Hexagonal Sc6MoAs2 from first principles

The starting structure is a guess, made by putting other elements into another crystal's structure, and relaxing or resizing it with learned potentials.

How was it computed?
We optimised the atoms and lattice with plane-wave r2SCAN in our DFT code, keeping the symmetry. For comparison we relaxed it with PBEsol (our DFT code) and the machine-learned potential PET-OMAD-S.

Computing times, on virtual CPUs of a shared AMD EPYC server
Method | k-points | One run
r2SCAN (our DFT code) | 5×5×8 | 50 s on 1 CPU
r2SCAN (GPAW) | 5×5×8 | not given
PBEsol (our DFT code) | 5×5×8 | 31 s on 1 CPU
r2SCAN+SOC (our DFT code) | 5×5×8 | 1.8 min on 1 CPU
TM (VASP) | 5×5×8 | not given
OFR2 (VASP) | 5×5×8 | not given
HSE06 (our DFT code) | 5×5×8 | 66 s on 6 CPUs
PET-OMAD-S | n/a | under 1 s on 1 CPU
PBEsol+DMFT (w2dynamics) | 8×6×6 | not given
One run is the wall time to compute the 9-atom cell from scratch, at fixed geometry with those k-points, plus any analysis of its bands, orbitals and charges, which differs between methods. DMFT's k-points and times are for primitive cells, which can have fewer atoms, and one run covers its bands and all the iterations of its loop.

The density of states is a broadened average over interpolated bands, and can be 20% or more from the value at the Fermi level itself.

Where are the atoms?
{"space_group": "P-62m (No. 189)", "abc_angstrom": [7.31, 7.31, 4.016], "angles": [90, 90, 120], "sites": [["Sc", "3f", 0, 0.591, 0], ["Sc", "3g", 0, 0.2463, 0.5], ["As", "2d", 0.3333, 0.6667, 0.5], ["Mo", "1a", 0, 0, 0]]}

What does the calculation predict?
Formation energy (eV/atom): r2SCAN gives −0.766, PBEsol gives −0.687, PET-OMAD-S gives −0.703
Volume per atom (Å³): r2SCAN gives 20.65, PBEsol gives 19.95, PET-OMAD-S gives 19.85
Bulk modulus (GPa): PBEsol gives 85, PET-OMAD-S gives 81
Density of states at E_F (states/eV per atom): r2SCAN gives 0.58, PBEsol gives 0.73
Shear modulus (GPa): PBEsol gives 47, PET-OMAD-S gives 41
Debye temperature from elasticity (K): PBEsol gives 383, PET-OMAD-S gives 359
Highest phonon at Γ (cm⁻¹): PBEsol gives 291, PET-OMAD-S gives 288

It has no band gap in r2SCAN, and the states at the Fermi level are mainly Sc d. Dynamical mean-field theory (PBEsol+DMFT in w2dynamics; U = 3.2 eV and J = 0.53 eV on Mo d; a static U of 2 eV on As p) describes the paramagnet at 600 K. Such results depend on U and J, and some true Mott insulators stay metals. The paramagnet is a Fermi liquid. It has a mass enhancement of 1.0 and no large unscreened d moment.

What is known of its stability?
At 0 K, PBEsol finds no imaginary vibration at the zone centre, though PET-OMAD-S finds it unstable, with imaginary vibration in a supercell of 18 atoms (down to 56i cm⁻¹).